Relaxed structures: Cd3Zn2Se4Te

In Cd3Zn2Se4Te, a fraction x of the Se atoms was replaced by S. Every composition used one cell of 10 atoms with 4 of these sites, and the atoms and the lattice relaxed.

Cd3Zn2Se4Te (Imm2), relaxed in HSE06 (our DFT code):
{"group": "Imm2", "cell": {"a": 4.26, "b": 21.581, "c": 5.999}, "sites": [["Cd", "2a", 0, 0, 0.0013], ["Cd", "4d", 0, 0.3872, 0.9698], ["Se", "4d", 0, 0.1094, 0.2069], ["Se", "4d", 0, 0.2913, 0.2467], ["Te", "2b", 0, 0.5, 0.2036], ["Zn", "4d", 0, 0.2039, 0.974]]}

Cd3Zn2Se4Te (Imm2), relaxed in optPBE-vdW (VASP):
{"group": "Imm2", "cell": {"a": 4.312, "b": 21.883, "c": 6.059}, "sites": [["Cd", "2a", 0, 0, 0.9993], ["Cd", "4d", 0, 0.3868, 0.0293], ["Se", "4d", 0, 0.1097, 0.7942], ["Se", "4d", 0, 0.2908, 0.752], ["Te", "2b", 0, 0.5, 0.7981], ["Zn", "4d", 0, 0.204, 0.026]]}

Cd3Zn2Se4Te (Imm2), relaxed in PBEsol0 (our DFT code):
{"group": "Imm2", "cell": {"a": 4.2, "b": 21.303, "c": 5.918}, "sites": [["Cd", "2a", 0, 0, 0.9969], ["Cd", "4d", 0, 0.3871, 0.0296], ["Se", "4d", 0, 0.1095, 0.7934], ["Se", "4d", 0, 0.291, 0.7532], ["Te", "2b", 0, 0.5, 0.7966], ["Zn", "4d", 0, 0.2039, 0.0272]]}

Cd3Zn2Se4Te (Imm2), relaxed in optB88-vdW (CP2K):
{"group": "Imm2", "cell": {"a": 4.312, "b": 21.855, "c": 6.038}, "sites": [["Cd", "2a", 0, 0, 0.9985], ["Cd", "4d", 0, 0.3866, 0.0292], ["Se", "4d", 0, 0.1098, 0.7939], ["Se", "4d", 0, 0.2906, 0.7518], ["Te", "2b", 0, 0.5, 0.7977], ["Zn", "4d", 0, 0.204, 0.0273]]}

Cd3Zn2Se3STe (Cm), relaxed in HSE06 (our DFT code):
{"group": "Cm", "cell": {"a": 22.157, "b": 4.226, "c": 5.95, "beta": 105.49}, "sites": [["Cd", "2a", 0.0045, 0, 0.0097], ["Cd", "2a", 0.113, 0.5, 0.5659], ["Cd", "2a", 0.3868, 0, 0.3597], ["S", "2a", 0.11, 0, 0.3184], ["Se", "2a", 0.2065, 0.5, 0.9539], ["Se", "2a", 0.2895, 0, 0.5375], ["Se", "2a", 0.3923, 0.5, 0.0985], ["Te", "2a", 0.0016, 0.5, 0.7042], ["Zn", "2a", 0.1997, 0, 0.1781], ["Zn", "2a", 0.2961, 0.5, 0.7736]]}

Cd3Zn2Se3STe (Cm), relaxed in PBEsol (our DFT code):
{"group": "Cm", "cell": {"a": 21.92, "b": 4.177, "c": 5.878, "beta": 105.48}, "sites": [["Cd", "2a", 0.0046, 0, 0.0114], ["Cd", "2a", 0.1134, 0.5, 0.5664], ["Cd", "2a", 0.3863, 0, 0.3599], ["S", "2a", 0.1104, 0, 0.3182], ["Se", "2a", 0.207, 0.5, 0.9556], ["Se", "2a", 0.2889, 0, 0.5381], ["Se", "2a", 0.3921, 0.5, 0.0971], ["Te", "2a", 0.0015, 0.5, 0.7028], ["Zn", "2a", 0.1998, 0, 0.1773], ["Zn", "2a", 0.2959, 0.5, 0.7727]]}

Cd3Zn2Se3STe (Cm), relaxed in r2SCAN (our DFT code):
{"group": "Cm", "cell": {"a": 22.13, "b": 4.211, "c": 5.916, "beta": 105.41}, "sites": [["Cd", "2a", 0.0044, 0, 0.0113], ["Cd", "2a", 0.1138, 0.5, 0.5667], ["Cd", "2a", 0.3861, 0, 0.3597], ["S", "2a", 0.1106, 0, 0.3171], ["Se", "2a", 0.2071, 0.5, 0.9564], ["Se", "2a", 0.2889, 0, 0.5387], ["Se", "2a", 0.3917, 0.5, 0.0958], ["Te", "2a", 0.0016, 0.5, 0.7019], ["Zn", "2a", 0.2001, 0, 0.1785], ["Zn", "2a", 0.2957, 0.5, 0.7734]]}

Cd3Zn2Se3STe (Cm), relaxed in optB88-vdW (CP2K):
{"group": "Cm", "cell": {"a": 22.43, "b": 4.278, "c": 5.984, "beta": 105.39}, "sites": [["Cd", "2a", 0.005, 0, 0.0076], ["Cd", "2a", 0.1139, 0.5, 0.5667], ["Cd", "2a", 0.3859, 0, 0.3588], ["S", "2a", 0.1103, 0, 0.3182], ["Se", "2a", 0.2068, 0.5, 0.9573], ["Se", "2a", 0.2889, 0, 0.5394], ["Se", "2a", 0.3924, 0.5, 0.0965], ["Te", "2a", 0.0016, 0.5, 0.7006], ["Zn", "2a", 0.1996, 0, 0.1794], ["Zn", "2a", 0.2956, 0.5, 0.7751]]}

Cd3Zn2Se2S2Te (Imm2), relaxed in PBEsol (our DFT code):
{"group": "Imm2", "cell": {"a": 4.146, "b": 20.886, "c": 5.833}, "sites": [["Cd", "2a", 0, 0, 0.9883], ["Cd", "4d", 0, 0.3861, 0.044], ["S", "4d", 0, 0.1086, 0.7928], ["Se", "4d", 0, 0.2911, 0.7505], ["Te", "2b", 0, 0.5, 0.799], ["Zn", "4d", 0, 0.1997, 0.0193]]}

Cd3Zn2Se2S2Te (Imm2), relaxed in r2SCAN (our DFT code):
{"group": "Imm2", "cell": {"a": 4.18, "b": 21.09, "c": 5.872}, "sites": [["Cd", "2a", 0, 0, 0.0115], ["Cd", "4d", 0, 0.3858, 0.956], ["S", "4d", 0, 0.1089, 0.206], ["Se", "4d", 0, 0.2911, 0.2505], ["Te", "2b", 0, 0.5, 0.1999], ["Zn", "4d", 0, 0.2, 0.9816]]}

Cd3Zn2Se2S2Te (Imm2), relaxed in optPBE-vdW (VASP):
{"group": "Imm2", "cell": {"a": 4.242, "b": 21.381, "c": 5.962}, "sites": [["Cd", "2a", 0, 0, 0.0093], ["Cd", "4d", 0, 0.3861, 0.9568], ["S", "4d", 0, 0.1086, 0.2071], ["Se", "4d", 0, 0.2912, 0.2496], ["Te", "2b", 0, 0.5, 0.2005], ["Zn", "4d", 0, 0.1994, 0.9814]]}

Cd3Zn2Se2S2Te (Imm2), relaxed in PBEsol0 (our DFT code):
{"group": "Imm2", "cell": {"a": 4.138, "b": 20.846, "c": 5.826}, "sites": [["Cd", "2a", 0, 0, 0.0116], ["Cd", "4d", 0, 0.3864, 0.9561], ["S", "4d", 0, 0.1084, 0.2079], ["Se", "4d", 0, 0.2914, 0.2486], ["Te", "2b", 0, 0.5, 0.2019], ["Zn", "4d", 0, 0.1997, 0.9803]]}

Cd3Zn2Se2S2Te (Imm2), relaxed in optB88-vdW (CP2K):
{"group": "Imm2", "cell": {"a": 4.244, "b": 21.353, "c": 5.94}, "sites": [["Cd", "2a", 0, 0, 0.991], ["Cd", "4d", 0, 0.3858, 0.0439], ["S", "4d", 0, 0.1086, 0.7928], ["Se", "4d", 0, 0.2911, 0.7494], ["Te", "2b", 0, 0.5, 0.8], ["Zn", "4d", 0, 0.1997, 0.0186]]}

Cd3Zn2SeS3Te (Cm), relaxed in PBEsol (our DFT code):
{"group": "Cm", "cell": {"a": 21.561, "b": 4.097, "c": 5.755, "beta": 105.35}, "sites": [["Cd", "2a", 0.1181, 0.5, 0.5763], ["Cd", "2a", 0.3865, 0, 0.35], ["Cd", "2a", 0.4995, 0.5, 0.0177], ["S", "2a", 0.1103, 0, 0.3129], ["S", "2a", 0.2087, 0.5, 0.958], ["S", "2a", 0.3895, 0.5, 0.0971], ["Se", "2a", 0.2888, 0, 0.5383], ["Te", "2a", 0.0021, 0.5, 0.7014], ["Zn", "2a", 0.2004, 0, 0.1635], ["Zn", "2a", 0.296, 0.5, 0.7844]]}

Cd3Zn2SeS3Te (Cm), relaxed in r2SCAN (our DFT code):
{"group": "Cm", "cell": {"a": 21.775, "b": 4.132, "c": 5.789, "beta": 105.26}, "sites": [["Cd", "2a", 0.1182, 0.5, 0.5765], ["Cd", "2a", 0.3862, 0, 0.3496], ["Cd", "2a", 0.4995, 0.5, 0.0175], ["S", "2a", 0.1106, 0, 0.3121], ["S", "2a", 0.2089, 0.5, 0.9588], ["S", "2a", 0.3891, 0.5, 0.0955], ["Se", "2a", 0.2889, 0, 0.5392], ["Te", "2a", 0.002, 0.5, 0.7003], ["Zn", "2a", 0.2007, 0, 0.1653], ["Zn", "2a", 0.2958, 0.5, 0.7849]]}

Cd3Zn2SeS3Te (Cm), relaxed in optB88-vdW (CP2K):
{"group": "Cm", "cell": {"a": 22.04, "b": 4.193, "c": 5.853, "beta": 105.27}, "sites": [["Cd", "2a", 0.1186, 0.5, 0.5773], ["Cd", "2a", 0.3864, 0, 0.3506], ["Cd", "2a", 0.4993, 0.5, 0.0157], ["S", "2a", 0.1103, 0, 0.3134], ["S", "2a", 0.2091, 0.5, 0.9593], ["S", "2a", 0.3894, 0.5, 0.0971], ["Se", "2a", 0.2886, 0, 0.5383], ["Te", "2a", 0.0024, 0.5, 0.7012], ["Zn", "2a", 0.1998, 0, 0.1631], ["Zn", "2a", 0.2961, 0.5, 0.7837]]}

Cd3Zn2S4Te (Imm2), relaxed in PBEsol (our DFT code):
{"group": "Imm2", "cell": {"a": 4.049, "b": 20.719, "c": 5.668}, "sites": [["Cd", "2a", 0, 0, 0.9745], ["Cd", "4d", 0, 0.3823, 0.0337], ["S", "4d", 0, 0.1122, 0.7972], ["S", "4d", 0, 0.2888, 0.7508], ["Te", "2b", 0, 0.5, 0.8029], ["Zn", "4d", 0, 0.2045, 0.0298]]}

Cd3Zn2S4Te (Imm2), relaxed in r2SCAN (our DFT code):
{"group": "Imm2", "cell": {"a": 4.086, "b": 20.947, "c": 5.699}, "sites": [["Cd", "2a", 0, 0, 0.0252], ["Cd", "4d", 0, 0.3821, 0.9662], ["S", "4d", 0, 0.1124, 0.2016], ["S", "4d", 0, 0.2887, 0.2498], ["Te", "2b", 0, 0.5, 0.1962], ["Zn", "4d", 0, 0.2047, 0.9715]]}

Cd3Zn2S4Te (Imm2), relaxed in optPBE-vdW (VASP):
{"group": "Imm2", "cell": {"a": 4.141, "b": 21.22, "c": 5.784}, "sites": [["Cd", "2a", 0, 0, 0.9771], ["Cd", "4d", 0, 0.3823, 0.0333], ["S", "4d", 0, 0.1123, 0.7975], ["S", "4d", 0, 0.2888, 0.7507], ["Te", "2b", 0, 0.5, 0.8035], ["Zn", "4d", 0, 0.2045, 0.0285]]}

Cd3Zn2S4Te (Imm2), relaxed in PBEsol0 (our DFT code):
{"group": "Imm2", "cell": {"a": 4.047, "b": 20.683, "c": 5.666}, "sites": [["Cd", "2a", 0, 0, 0.975], ["Cd", "4d", 0, 0.3827, 0.0339], ["S", "4d", 0, 0.1119, 0.7961], ["S", "4d", 0, 0.2891, 0.7521], ["Te", "2b", 0, 0.5, 0.8013], ["Zn", "4d", 0, 0.2043, 0.03]]}

Cd3Zn2S4Te (Imm2), relaxed in optB88-vdW (CP2K):
{"group": "Imm2", "cell": {"a": 4.14, "b": 21.172, "c": 5.771}, "sites": [["Cd", "2a", 0, 0, 0.9762], ["Cd", "4d", 0, 0.3819, 0.0328], ["S", "4d", 0, 0.1123, 0.7968], ["S", "4d", 0, 0.2883, 0.7504], ["Te", "2b", 0, 0.5, 0.8029], ["Zn", "4d", 0, 0.2041, 0.0306]]}
